Relaxed structures from a DFT study of the bcc Mo(110) / 4 atomic planes of fcc Ir(111) / bcc Mo(110) junction

They can include metastable forms and reference structures, such as a clean host or a free molecule. Learned potentials proposed many of the starting structures, and made any amorphous part.

One of the parted halves (Ir60Mo70), relaxed in r2SCAN with the first 28 atoms held:
130
Lattice="8.1761 0 0 1.4638 11.928 0 0 0 43" pbc="T T F"
Mo 1.512 0.426 6.5
Mo 4.537 1.278 6.5
Mo 7.562 2.13 6.5
Mo 2.41 2.982 6.5
Mo 5.435 3.834 6.5
Mo 8.459 4.686 6.5
Mo 3.308 5.538 6.5
Mo 6.332 6.39 6.5
Mo 1.181 7.242 6.5
Mo 4.205 8.094 6.5
Mo 7.23 8.946 6.5
Mo 2.078 9.798 6.5
Mo 5.103 10.65 6.5
Mo 8.128 11.502 6.5
Mo 0 0 8.736
Mo 3.025 0.852 8.736
Mo 6.049 1.704 8.736
Mo 0.898 2.556 8.736
Mo 3.922 3.408 8.736
Mo 6.947 4.26 8.736
Mo 1.795 5.112 8.736
Mo 4.82 5.964 8.736
Mo 7.845 6.816 8.736
Mo 2.693 7.668 8.736
Mo 5.718 8.52 8.736
Mo 8.742 9.372 8.736
Mo 3.591 10.224 8.736
Mo 6.615 11.076 8.736
Mo 1.522 0.436 10.969
Mo 4.544 1.276 10.978
Mo 7.563 2.126 10.98
Mo 2.411 2.991 10.981
Mo 5.429 3.833 10.978
Mo 8.45 4.68 10.97
Mo 3.3 5.542 10.978
Mo 6.327 6.392 10.969
Mo 1.174 7.239 10.963
Mo 4.203 8.097 10.971
Mo 7.232 8.948 10.968
Mo 2.084 9.805 10.958
Mo 5.109 10.651 10.975
Mo 8.134 11.504 10.973
Mo 3.07 0.862 13.214
Mo 6.06 1.696 13.217
Mo 0.904 2.563 13.22
Mo 3.917 3.406 13.215
Mo 6.906 4.256 13.202
Mo 1.75 5.136 13.214
Mo 4.778 5.964 13.202
Mo 7.81 6.81 13.2
Mo 2.67 7.71 13.187
Mo 5.711 8.515 13.203
Mo 8.757 9.364 13.19
Mo 3.62 10.25 13.202
Mo 6.651 11.066 13.21
Mo 1.512 11.916 13.198
Mo 7.585 2.067 15.377
Mo 2.439 3.108 15.44
Mo 8.262 4.634 15.444
Mo 3.22 5.635 15.383
Mo 1.093 7.254 15.433
Mo 4.148 8.096 15.441
Mo 7.265 8.939 15.44
Mo 2.162 9.855 15.437
Mo 8.245 11.456 15.412
Mo 1.716 0.541 15.454
Mo 4.621 1.181 15.518
Mo 5.323 3.821 15.494
Mo 6.249 6.407 15.456
Mo 5.144 10.57 15.485
Ir 7.659 7.185 17.637
Ir 8.96 9.543 17.63
Ir 3.448 0.077 17.707
Ir 3.61 4.741 17.74
Ir 6.326 4.827 17.695
Ir 4.99 7.146 17.74
Ir 2.312 7.177 17.679
Ir 3.598 9.604 17.665
Ir 2.094 11.917 17.679
Ir 6.136 0.095 17.787
Ir 2.084 2.344 17.797
Ir 4.882 2.458 17.788
Ir 7.596 2.486 17.825
Ir 0.927 4.81 17.768
Ir 6.286 9.584 17.761
Ir 9.032 7.994 19.939
Ir 2.11 0.806 20.003
Ir 4.831 0.838 20.028
Ir 7.561 0.839 19.982
Ir 0.807 3.232 20.007
Ir 3.516 3.193 19.999
Ir 6.255 3.221 20.031
Ir 2.223 5.63 19.981
Ir 4.929 5.599 19.982
Ir 7.678 5.61 19.973
Ir 3.568 8.014 19.97
Ir 6.286 7.992 19.958
Ir 2.203 10.374 19.951
Ir 4.919 10.39 19.994
Ir 7.646 10.386 19.956
Ir 7.661 8.788 22.145
Ir 0.761 1.633 22.185
Ir 3.476 1.634 22.193
Ir 6.219 1.638 22.193
Ir 2.17 4.034 22.186
Ir 4.884 4.029 22.188
Ir 7.623 4.038 22.188
Ir 0.838 6.42 22.159
Ir 3.571 6.417 22.167
Ir 6.289 6.409 22.159
Ir 2.199 8.793 22.151
Ir 4.939 8.793 22.16
Ir 3.558 11.166 22.178
Ir 6.302 11.17 22.178
Ir 9.021 11.17 22.163
Ir 0.757 0.05 24.334
Ir 3.477 0.044 24.327
Ir 6.209 0.05 24.329
Ir 2.14 2.444 24.34
Ir 4.857 2.435 24.336
Ir 7.588 2.442 24.336
Ir 0.8 4.832 24.335
Ir 3.532 4.838 24.338
Ir 6.254 4.828 24.334
Ir 2.192 7.208 24.32
Ir 4.923 7.214 24.325
Ir 7.646 7.209 24.32
Ir 3.569 9.582 24.319
Ir 6.301 9.588 24.321
Ir 9.024 9.59 24.319

One of the parted halves (Mo70), relaxed in r2SCAN with the first 28 atoms held:
70
Lattice="8.1761 0 0 1.4638 11.928 0 0 0 43" pbc="T T F"
Mo 1.111 0.136 33.41
Mo 4.136 0.988 33.41
Mo 7.161 1.84 33.41
Mo 2.009 2.692 33.41
Mo 5.034 3.544 33.41
Mo 8.058 4.396 33.41
Mo 2.907 5.248 33.41
Mo 5.931 6.1 33.41
Mo 8.956 6.952 33.41
Mo 3.804 7.804 33.41
Mo 6.829 8.656 33.41
Mo 1.677 9.508 33.41
Mo 4.702 10.36 33.41
Mo 7.727 11.212 33.41
Mo 2.624 0.562 35.646
Mo 5.648 1.414 35.646
Mo 0.497 2.266 35.646
Mo 3.521 3.118 35.646
Mo 6.546 3.97 35.646
Mo 1.394 4.822 35.646
Mo 4.419 5.674 35.646
Mo 7.444 6.526 35.646
Mo 2.292 7.378 35.646
Mo 5.317 8.23 35.646
Mo 8.341 9.082 35.646
Mo 3.19 9.934 35.646
Mo 6.214 10.786 35.646
Mo 9.239 11.638 35.646
Mo 2.623 0.562 26.798
Mo 5.649 1.414 26.798
Mo 0.496 2.266 26.798
Mo 3.522 3.117 26.798
Mo 6.545 3.97 26.798
Mo 1.394 4.821 26.798
Mo 4.418 5.674 26.799
Mo 7.443 6.525 26.799
Mo 2.291 7.378 26.798
Mo 5.316 8.229 26.798
Mo 8.34 9.081 26.798
Mo 3.19 9.933 26.798
Mo 6.214 10.786 26.798
Mo 9.239 11.637 26.799
Mo 1.112 0.136 28.925
Mo 4.136 0.988 28.925
Mo 7.161 1.84 28.925
Mo 2.009 2.692 28.925
Mo 5.034 3.543 28.925
Mo 8.058 4.396 28.925
Mo 2.906 5.248 28.925
Mo 5.931 6.1 28.925
Mo 8.956 6.952 28.925
Mo 3.804 7.804 28.925
Mo 6.829 8.656 28.925
Mo 1.677 9.508 28.925
Mo 4.702 10.36 28.925
Mo 7.727 11.212 28.925
Mo 2.623 0.561 31.174
Mo 5.648 1.414 31.174
Mo 0.496 2.265 31.173
Mo 3.521 3.118 31.173
Mo 6.545 3.969 31.174
Mo 1.394 4.822 31.174
Mo 4.419 5.673 31.174
Mo 7.443 6.526 31.174
Mo 2.292 7.378 31.174
Mo 5.316 8.23 31.174
Mo 8.341 9.081 31.174
Mo 3.189 9.934 31.174
Mo 6.214 10.785 31.173
Mo 9.238 11.638 31.173
